Relaxed surfaces of AuIr9Hf4Zr6Sb8Ge2 (Cm)

Miller indices refer to the conventional cell with roughly a = 7.7 Å, b = 22.2 Å, c = 7.7 Å, beta = 109.5°. A slab's termination, or an adsorbate's site, needn't be the most stable one. Unless it was free, the lattice is the bulk crystal's, which may come from another functional.

A (010) slab (1 Au, 2 Ge, 4 Hf, 9 Ir, 8 Sb and 6 Zr atoms), relaxed in r2SCAN+rVV10:
30
Lattice="7.6887 0 0 2.562 7.2463 0 0 0 23.9073" pbc="T T F"
Sb 7.778 2.767 7.322
Sb 5.202 6.409 7.322
Zr 5.161 0.9 7.625
Zr 2.569 4.563 7.625
Ir 5.106 3.609 7.706
Ir 10.207 7.215 7.759
Hf 1.267 0.895 9.662
Zr 6.408 4.529 9.667
Ge 8.88 6.277 9.683
Ir 3.887 0.017 9.76
Sb 3.807 2.691 9.774
Ir 1.312 3.657 9.76
Hf 5.124 0.87 11.954
Sb 7.667 2.771 11.954
Ir 5.084 3.593 11.954
Hf 2.529 4.538 11.954
Sb 5.169 6.302 11.954
Au 10.212 7.219 11.954
Ir 3.887 0.017 14.147
Sb 3.807 2.691 14.134
Ir 1.312 3.657 14.147
Hf 1.267 0.895 14.246
Zr 6.408 4.529 14.241
Ge 8.88 6.277 14.224
Ir 10.207 7.215 16.148
Ir 5.106 3.609 16.201
Zr 5.161 0.9 16.282
Zr 2.569 4.563 16.282
Sb 7.778 2.767 16.585
Sb 5.202 6.409 16.585

A (001) slab (2 Au, 4 Ge, 8 Hf, 18 Ir, 16 Sb and 12 Zr atoms), relaxed in r2SCAN+rVV10 with the first 30 atoms held:
60
Lattice="7.6887 0 0 3.8443 11.096 0 0 0 27.7335" pbc="T T F"
Hf 2.551 0 11.171
Hf 6.4 2.248 11.153
Zr 2.586 4.407 11.161
Zr 6.43 6.689 11.161
Hf 10.244 8.849 11.153
Ir 1.297 2.201 12.046
Ir 5.142 8.896 12.046
Au 5.079 0 12.087
Ir 5.132 4.383 12.05
Ir 8.976 6.713 12.05
Sb 0.046 0 12.982
Ge 3.806 2.286 12.987
Sb 7.7 4.448 12.952
Sb 3.855 6.648 12.952
Ge 7.651 8.81 12.987
Zr 1.315 2.233 14.75
Zr 5.121 4.402 14.746
Zr 8.965 6.694 14.746
Zr 5.159 8.863 14.75
Hf 5.101 0 14.776
Ir 7.671 0 15.691
Ir 3.856 2.199 15.668
Ir 7.7 4.429 15.67
Ir 3.855 6.667 15.67
Ir 7.701 8.897 15.668
Sb 2.557 0 16.534
Sb 6.414 2.215 16.579
Sb 2.572 4.454 16.577
Sb 6.416 6.642 16.577
Sb 10.258 8.881 16.579
Hf 0.021 0 7.604
Zr 3.84 2.23 7.559
Zr 7.693 4.435 7.559
Zr 3.849 6.661 7.559
Zr 7.684 8.866 7.559
Ir 2.554 0 8.44
Ir 6.416 2.217 8.442
Ir 2.57 4.432 8.411
Ir 6.414 6.664 8.411
Ir 10.26 8.879 8.442
Sb 5.126 0 9.252
Sb 1.286 2.219 9.322
Sb 5.132 4.449 9.309
Sb 8.976 6.647 9.309
Sb 5.13 8.877 9.322
Hf 7.678 0 18.443
Hf 3.862 2.218 18.441
Zr 7.683 4.454 18.42
Zr 3.839 6.642 18.42
Hf 7.707 8.878 18.441
Ir 6.45 2.218 19.255
Ir 2.547 4.367 19.26
Ir 6.392 6.729 19.26
Ir 10.294 8.878 19.255
Au 2.533 0 19.377
Ge 1.239 2.287 19.785
Ge 5.083 8.809 19.785
Sb 5.128 4.443 20.098
Sb 8.972 6.653 20.098
Sb 5.209 0 20.204

A (15-1) slab (3 Au, 6 Ge, 12 Hf, 27 Ir, 24 Sb and 18 Zr atoms), relaxed in r2SCAN+rVV10 with the first 30 atoms held:
90
Lattice="8.8765 0 0 2.2251 19.2185 0 0 0 24.1152" pbc="T T F"
Sb 2.218 6.405 11.133
Sb 6.655 6.412 11.136
Ge 8.876 10.173 11.124
Sb 2.264 14.113 11.137
Sb 6.614 14.112 11.138
Sb 8.879 17.941 11.144
Sb 4.435 2.579 11.151
Sb 8.874 2.579 11.158
Sb 4.438 10.258 11.15
Ge 4.44 17.937 11.233
Ir 2.216 1.255 12.008
Ir 6.654 1.286 12.042
Ir 2.223 16.659 12.032
Ir 6.658 16.656 12.032
Ir 8.874 5.14 12.058
Ir 4.436 5.162 12.098
Ir 2.217 8.992 12.065
Ir 6.659 8.994 12.062
Ir 4.439 12.794 12.07
Au 8.877 12.765 12.09
Hf 4.436 7.664 12.945
Zr 8.876 7.711 12.929
Zr 2.245 19.209 12.931
Zr 6.636 19.205 12.927
Zr 2.24 3.871 12.982
Zr 6.631 3.873 12.987
Hf 2.208 11.512 12.977
Hf 6.668 11.512 12.976
Zr 4.44 15.415 12.952
Hf 8.877 15.384 12.991
Sb 4.498 0.045 7.56
Sb 8.81 0.043 7.558
Sb 2.217 3.838 7.617
Sb 8.86 7.684 7.644
Sb 2.219 11.552 7.633
Sb 6.657 11.555 7.635
Sb 4.452 7.686 7.662
Sb 8.877 15.358 7.67
Ge 6.654 3.85 7.992
Ge 4.439 15.289 7.967
Au 4.44 17.909 8.401
Ir 4.462 2.579 8.467
Ir 8.847 2.575 8.465
Ir 2.216 6.426 8.455
Ir 6.655 6.363 8.468
Ir 4.442 10.254 8.455
Ir 8.872 10.283 8.483
Ir 2.241 14.133 8.49
Ir 6.636 14.132 8.492
Ir 8.878 17.908 8.473
Hf 2.215 1.282 9.31
Zr 6.656 1.284 9.32
Zr 4.427 5.126 9.305
Zr 8.883 5.124 9.298
Zr 2.195 8.991 9.33
Zr 6.681 8.988 9.332
Zr 4.438 12.792 9.306
Hf 8.877 12.785 9.302
Hf 2.225 16.682 9.32
Hf 6.654 16.682 9.32
Sb 2.219 1.287 14.785
Sb 6.65 1.283 14.781
Ge 4.436 5.067 14.763
Sb 8.874 5.118 14.754
Sb 2.188 8.975 14.778
Sb 6.686 8.975 14.777
Sb 4.438 12.839 14.769
Sb 2.22 16.669 14.803
Sb 6.658 16.666 14.804
Ge 8.876 12.808 14.908
Ir 8.877 15.337 15.626
Ir 4.436 0.006 15.682
Ir 8.871 0.021 15.696
Ir 2.226 3.871 15.681
Ir 6.645 3.871 15.687
Ir 8.875 7.655 15.707
Ir 2.214 11.541 15.658
Ir 6.662 11.541 15.658
Ir 4.439 15.382 15.673
Au 4.437 7.654 15.849
Zr 4.436 2.612 16.509
Hf 8.872 2.576 16.501
Hf 2.178 6.337 16.497
Hf 6.695 6.338 16.499
Hf 4.438 10.349 16.502
Zr 8.876 10.289 16.507
Zr 2.194 14.076 16.495
Zr 6.683 14.076 16.495
Zr 8.879 17.949 16.526
Zr 4.439 17.955 16.542

A (15-3) slab (5 Au, 10 Ge, 20 Hf, 45 Ir, 40 Sb and 30 Zr atoms), relaxed in r2SCAN+rVV10 with the first 30 atoms held:
150
Lattice="13.3145 0 0 5.9185 20.926 0 0 0 23.9804" pbc="T T F"
Zr 2.944 5.774 11.939
Sb 11.864 8.911 11.938
Ir 5.135 13.611 11.943
Zr 11.834 18.287 11.942
Sb 1.495 0.513 11.977
Au 9.604 1.085 12.017
Zr 4.484 1.572 11.975
Ge 7.331 2.664 11.976
Ir 2.216 3.134 11.962
Hf 10.346 3.67 11.998
Sb 13.314 4.705 11.969
Ir 8.156 5.214 11.974
Sb 5.915 6.795 11.961
Ir 14.043 7.321 11.955
Hf 8.853 7.861 11.967
Ir 6.706 9.4 11.999
Zr 14.816 9.911 11.956
Sb 4.451 10.976 11.971
Ir 12.571 11.525 11.992
Zr 7.415 12.002 11.996
Sb 10.362 13.074 11.973
Hf 13.316 14.149 11.987
Ge 16.32 15.188 12.043
Ir 11.118 15.682 11.975
Zr 5.884 16.202 11.964
Sb 8.868 17.261 11.961
Ir 17.002 17.779 11.956
Sb 14.779 19.31 11.981
Ir 9.629 19.87 11.972
Hf 17.777 20.403 11.996
Sb 16.165 15.135 7.249
Sb 7.344 2.593 7.321
Sb 5.837 6.742 7.31
Sb 4.349 10.964 7.306
Sb 10.286 13.043 7.328
Sb 8.81 17.228 7.333
Sb 14.681 19.317 7.339
Sb 13.255 4.656 7.368
Zr 4.473 1.585 7.55
Zr 10.324 3.667 7.58
Hf 3.025 5.757 7.607
Au 14.154 7.372 7.614
Zr 8.843 7.832 7.574
Hf 14.851 9.971 7.589
Zr 7.363 12.017 7.584
Hf 13.262 14.13 7.612
Zr 5.888 16.209 7.589
Zr 11.835 18.266 7.62
Hf 17.649 20.341 7.631
Ge 1.71 0.613 7.744
Ir 9.632 1.024 7.739
Ir 2.27 3.121 7.699
Ir 8.174 5.254 7.712
Ir 6.684 9.4 7.689
Ir 12.642 11.517 7.713
Ir 5.171 13.603 7.715
Ir 11.198 15.689 7.738
Ir 16.991 17.802 7.727
Ir 9.592 19.929 7.699
Ge 12.051 9.007 7.776
Hf 8.111 0.532 9.717
Sb 11.166 1.6 9.747
Zr 0.764 2.626 9.707
Zr 6.693 4.685 9.736
Ir 4.358 6.288 9.739
Hf 12.585 6.796 9.726
Ir 10.346 8.351 9.72
Zr 5.163 8.88 9.691
Ir 16.236 10.415 9.743
Zr 11.083 11.01 9.7
Ir 8.844 12.537 9.741
Hf 3.749 13.073 9.741
Zr 9.673 15.178 9.704
Ir 7.35 16.714 9.74
Hf 15.524 17.283 9.748
Zr 8.142 19.344 9.693
Ir 19.208 20.908 9.697
Ir 5.932 2.071 9.764
Sb 3.747 3.666 9.782
Ir 11.795 4.197 9.764
Sb 9.652 5.771 9.794
Sb 8.159 9.94 9.774
Sb 14.084 12 9.804
Sb 6.696 14.127 9.782
Au 14.805 14.688 9.804
Ge 12.542 16.266 9.783
Sb 5.198 18.313 9.788
Ir 13.285 18.794 9.761
Sb 11.12 20.41 9.766
Ge 2.3 7.873 9.864
Sb 6.695 14.129 14.15
Sb 12.617 16.242 14.132
Sb 11.139 20.405 14.148
Ir 13.23 -0.001 14.163
Ir 5.914 2.067 14.172
Zr 14.04 2.608 14.24
Sb 3.726 3.666 14.154
Ir 11.788 4.16 14.176
Zr 6.672 4.685 14.206
Sb 9.634 5.73 14.158
Ir 4.397 6.258 14.188
Hf 12.616 6.766 14.229
Sb 2.252 7.858 14.177
Zr 5.228 8.887 14.228
Ge 8.093 10 14.157
Ir 16.248 10.451 14.194
Hf 11.08 11.029 14.246
Sb 14.086 12.029 14.158
Ir 8.864 12.521 14.197
Zr 17.015 13.117 14.199
Ir 14.741 14.628 14.167
Hf 9.612 15.151 14.222
Zr 15.574 17.228 14.22
Sb 5.222 18.304 14.166
Ir 13.29 18.831 14.214
Zr 8.135 19.378 14.24
Hf 8.147 0.57 14.259
Ge 11.184 1.614 14.253
Au 10.333 8.414 14.258
Ir 7.423 16.716 14.268
Ge 9.114 17.382 16.144
Ir 9.672 1.087 16.188
Ir 2.264 3.129 16.243
Ir 8.134 5.292 16.227
Ir 14.013 7.356 16.228
Ir 6.74 9.41 16.204
Ir 12.609 11.502 16.245
Ir 5.203 13.625 16.222
Ir 17.031 17.759 16.234
Ir 9.683 19.863 16.244
Hf 4.439 1.562 16.329
Zr 10.333 3.645 16.332
Ge 12.105 9.005 16.332
Zr 7.4 11.995 16.331
Zr 17.721 20.418 16.31
Zr 2.933 5.736 16.355
Hf 8.734 7.844 16.357
Zr 14.854 9.966 16.389
Hf 13.382 14.096 16.365
Au 11.167 15.738 16.426
Zr 5.848 16.179 16.367
Hf 11.895 18.378 16.408
Sb 1.417 0.485 16.604
Sb 7.303 2.595 16.621
Sb 13.233 4.683 16.604
Sb 5.796 6.763 16.622
Sb 4.399 10.974 16.607
Sb 10.306 13.024 16.581
Sb 16.174 15.105 16.643
Sb 14.727 19.354 16.617

A (101) slab (5 Au, 10 Ge, 20 Hf, 45 Ir, 40 Sb and 30 Zr atoms), relaxed in r2SCAN+rVV10 with the first 30 atoms held:
150
Lattice="12.5534 0 0 0 22.1921 0 0 0 23.9652" pbc="T T F"
Sb 4.681 0 11.938
Hf 1.589 0 11.972
Hf 7.865 0 11.994
Sb 10.957 0 12.027
Ir 3.12 2.199 11.982
Ir 9.394 2.201 11.985
Zr 1.556 4.402 11.959
Zr 7.831 4.407 12.006
Sb 10.967 4.448 11.982
Sb 4.694 4.454 11.983
Ir 3.122 6.667 11.983
Ir 9.405 6.713 11.983
Hf 7.851 8.849 11.982
Ge 11.028 8.81 11.983
Zr 1.527 8.863 11.984
Sb 4.697 8.881 11.983
Ir 3.158 11.096 11.983
Au 9.469 11.096 11.983
Zr 1.527 13.329 11.984
Sb 4.697 13.311 11.983
Hf 7.851 13.344 11.982
Ge 11.028 13.382 11.983
Ir 3.122 15.525 11.983
Ir 9.405 15.479 11.983
Sb 4.694 17.738 11.983
Sb 10.967 17.745 11.982
Zr 1.556 17.79 11.959
Zr 7.831 17.785 12.006
Ir 3.12 19.993 11.982
Ir 9.394 19.992 11.985
Sb 4.831 0 7.336
Sb 11.099 0 7.272
Sb 4.768 4.443 7.347
Sb 11.067 4.447 7.341
Sb 11.074 8.88 7.321
Sb 11.074 13.312 7.321
Sb 4.768 17.749 7.347
Sb 11.067 17.745 7.341
Hf 7.883 0 7.645
Zr 1.563 4.395 7.624
Zr 7.865 4.428 7.594
Hf 1.505 8.852 7.568
Zr 7.913 8.86 7.588
Au 3.061 11.096 7.558
Hf 1.505 13.34 7.568
Zr 7.913 13.332 7.588
Zr 1.563 17.797 7.624
Zr 7.865 17.764 7.594
Hf 1.645 0 7.675
Ir 9.406 2.212 7.727
Ir 3.104 6.72 7.708
Ir 9.382 6.68 7.722
Ir 9.411 11.096 7.739
Ir 3.104 15.472 7.708
Ir 9.382 15.512 7.722
Ir 9.406 19.98 7.727
Ir 3.054 2.199 7.752
Ge 4.477 8.854 7.789
Ge 4.477 13.338 7.789
Ir 3.054 19.993 7.752
Zr 4.648 2.218 9.711
Hf 10.976 2.263 9.722
Zr 4.69 6.64 9.714
Zr 10.959 6.7 9.746
Ir 6.286 8.89 9.725
Hf 4.715 11.096 9.73
Sb 7.776 11.096 9.747
Hf 11.002 11.096 9.742
Ir 6.286 13.302 9.725
Zr 10.959 15.492 9.746
Zr 4.69 15.552 9.714
Hf 10.976 19.929 9.722
Zr 4.648 19.974 9.711
Au 0.027 0 9.775
Ir 6.336 0 9.779
Sb 7.809 2.218 9.795
Ge 1.575 2.283 9.792
Ir 0.037 4.396 9.766
Ir 6.305 4.429 9.752
Sb 7.803 6.648 9.799
Sb 1.521 6.655 9.784
Ir 0.011 8.901 9.77
Sb 1.527 11.096 9.841
Ir 0.011 13.291 9.77
Sb 1.521 15.537 9.784
Sb 7.803 15.544 9.799
Ir 0.037 17.796 9.766
Ir 6.305 17.763 9.752
Ge 1.575 19.909 9.792
Sb 7.809 19.974 9.795
Sb 1.529 11.096 14.126
Ir 0.062 0 14.185
Au 6.304 0 14.192
Sb 1.527 2.227 14.173
Hf 4.693 2.256 14.246
Ge 7.858 2.274 14.171
Ir 0.028 4.446 14.205
Ir 6.313 4.38 14.206
Zr 4.696 6.631 14.248
Sb 7.799 6.644 14.174
Sb 1.526 6.659 14.173
Zr 10.954 6.709 14.224
Ir 0.014 8.905 14.197
Ir 6.287 8.886 14.237
Hf 4.719 11.096 14.234
Sb 7.775 11.096 14.219
Hf 11.001 11.096 14.225
Ir 0.014 13.287 14.197
Ir 6.287 13.306 14.237
Sb 1.526 15.533 14.173
Sb 7.799 15.548 14.174
Zr 10.954 15.483 14.224
Zr 4.696 15.561 14.248
Ir 0.028 17.746 14.205
Ir 6.313 17.812 14.206
Hf 4.693 19.936 14.246
Ge 7.858 19.918 14.171
Sb 1.527 19.965 14.173
Zr 10.93 2.224 14.252
Zr 10.93 19.968 14.252
Ir 3.122 2.221 16.241
Ir 9.34 2.189 16.212
Ir 9.38 6.678 16.242
Ge 4.48 8.851 16.173
Ir 9.411 11.096 16.226
Ge 4.48 13.341 16.173
Ir 9.38 15.514 16.242
Ir 3.122 19.971 16.241
Ir 9.34 20.003 16.212
Hf 1.606 0 16.317
Hf 7.923 0 16.294
Zr 7.857 4.383 16.338
Ir 3.103 6.719 16.258
Ir 3.103 15.473 16.258
Zr 7.857 17.809 16.338
Zr 1.569 4.442 16.375
Hf 1.506 8.852 16.398
Zr 7.914 8.858 16.376
Au 3.066 11.096 16.406
Hf 1.506 13.34 16.398
Zr 7.914 13.334 16.376
Zr 1.569 17.75 16.375
Sb 11.113 0 16.631
Sb 4.778 4.445 16.623
Sb 11.058 4.447 16.617
Sb 11.074 8.879 16.645
Sb 11.074 13.313 16.645
Sb 4.778 17.747 16.623
Sb 11.058 17.745 16.617
Sb 4.815 0 16.69

A (35-1) slab (5 Au, 10 Ge, 20 Hf, 45 Ir, 40 Sb and 30 Zr atoms), relaxed in r2SCAN+rVV10 with the first 30 atoms held:
150
Lattice="14.7198 0 0 -4.0192 18.923 0 0 0 23.9836" pbc="T T F"
Zr 7.338 5.2 11.943
Sb 2.014 6.119 11.939
Ir -0.711 17.056 11.945
Zr 6.031 18.467 11.943
Ir 7.374 0 11.974
Sb 4.701 0.469 11.978
Hf 14.033 1.403 11.989
Ir 11.398 1.887 11.974
Sb 8.699 2.374 11.964
Zr 3.379 3.317 11.957
Ir 0.653 3.778 11.994
Sb 12.718 4.258 11.975
Ir 4.678 5.688 11.955
Zr 11.41 7.104 12.001
Ir 8.697 7.577 11.964
Sb 6.021 8.046 11.971
Hf 0.639 8.998 11.97
Ir -1.964 9.44 12.001
Sb 10.049 9.935 11.973
Hf 4.667 10.883 12
Ir 2.029 11.35 11.978
Sb -0.678 11.836 11.963
Hf 8.71 12.759 11.999
Au 5.981 13.229 12.018
Ge 3.261 13.733 11.978
Zr -2.029 14.704 11.964
Ir 10.026 15.152 11.958
Sb 7.377 15.656 11.984
Zr 2.029 16.527 11.974
Ge -3.33 17.461 12.045
Sb -3.401 17.606 7.248
Sb 4.629 0.554 7.3
Sb 8.697 2.46 7.326
Sb 12.713 4.302 7.321
Sb -0.714 11.908 7.327
Sb 3.295 13.807 7.328
Sb 7.298 15.726 7.341
Sb 6.015 8.129 7.371
Zr 11.385 7.06 7.535
Hf 14.025 1.448 7.612
Hf 3.374 3.247 7.589
Hf 7.412 5.153 7.607
Au 4.727 5.575 7.617
Zr 0.635 9.022 7.575
Zr 4.64 10.912 7.584
Hf 8.653 12.897 7.635
Zr -2.032 14.699 7.589
Zr 1.991 16.596 7.594
Zr 6.055 18.492 7.623
Ir 11.468 1.827 7.742
Ir 0.725 3.731 7.714
Ir 8.745 7.543 7.703
Ir 12.68 9.436 7.711
Ir 1.996 11.314 7.712
Ir 6.029 13.26 7.741
Ir 10 15.148 7.727
Ir -0.681 17.039 7.715
Ir 3.354 18.915 7.687
Ge 2.086 5.908 7.79
Ge 10.144 9.705 7.758
Zr 6.686 1.433 9.679
Ir 4.021 1.951 9.747
Zr 10.734 3.258 9.706
Ir 7.963 3.838 9.746
Zr -0.024 5.193 9.7
Ir 12.036 5.692 9.736
Hf 4.022 7.097 9.726
Ir 1.342 7.587 9.718
Zr 8.033 8.968 9.705
Zr 12.054 10.894 9.709
Ir 9.358 11.388 9.694
Sb 6.711 11.761 9.747
Zr 1.381 12.773 9.738
Ir -1.357 13.299 9.734
Hf 5.315 14.682 9.723
Hf -1.301 18.417 9.745
Ge 11.992 0.461 9.787
Sb 1.384 2.366 9.807
Sb 9.399 6.113 9.791
Sb -1.331 8.014 9.779
Ir 5.309 9.486 9.765
Sb 2.679 9.9 9.793
Sb 10.712 13.708 9.788
Ir 2.691 15.165 9.769
Sb 0.019 15.586 9.776
Hf 9.341 16.551 9.752
Ir 6.692 17.08 9.764
Sb 4.026 17.494 9.769
Au 10.683 18.885 9.807
Ge 5.391 4.18 9.868
Sb 12.061 0.426 14.133
Sb 4.045 17.471 14.148
Ir 14.701 0.05 14.17
Zr 6.688 1.399 14.246
Ir 4.003 1.92 14.207
Sb 1.364 2.344 14.16
Hf 10.715 3.333 14.227
Sb 5.38 4.228 14.171
Ir 12.051 5.714 14.208
Sb 9.374 6.127 14.155
Hf 4.059 7.099 14.22
Ge -1.424 8.037 14.163
Zr 8.008 9.015 14.228
Ir 5.327 9.517 14.176
Sb 2.697 9.943 14.163
Zr 12.064 10.859 14.224
Ir 9.303 11.414 14.155
Zr 1.36 12.779 14.204
Ir -1.357 13.291 14.188
Sb 10.722 13.69 14.174
Ir 2.692 15.159 14.166
Sb 0.023 15.586 14.154
Zr 9.418 16.547 14.234
Ir 6.674 17.051 14.216
Zr -1.359 18.414 14.216
Ir 8.063 3.784 14.275
Hf -0.047 5.186 14.251
Au 1.282 7.559 14.265
Ge 6.716 11.738 14.254
Hf 5.325 14.627 14.259
Ge 8.789 2.113 16.148
Ir 0.701 3.763 16.246
Ir 4.653 5.682 16.215
Ir 8.68 7.542 16.227
Ir -1.974 9.424 16.204
Ir 1.948 11.318 16.229
Ir 6.018 13.18 16.19
Ir 10.042 15.136 16.245
Ir -0.623 17.006 16.242
Ge 2.129 5.879 16.321
Zr 11.382 7.132 16.334
Zr 4.666 10.919 16.332
Zr 8.652 12.782 16.309
Hf 2.021 16.557 16.327
Ir 3.417 18.883 16.25
Hf 14.126 1.385 16.37
Au 11.401 1.814 16.426
Zr 3.373 3.257 16.401
Zr 7.325 5.276 16.368
Hf 0.545 9.104 16.35
Zr -2.016 14.712 16.357
Hf 6.022 18.358 16.412
Sb 4.691 0.51 16.621
Sb 12.718 4.338 16.586
Sb 5.959 8.135 16.605
Sb 9.984 10.015 16.599
Sb -0.742 11.949 16.622
Sb 3.285 13.802 16.623
Sb 7.3 15.662 16.624
Sb -3.362 17.61 16.642
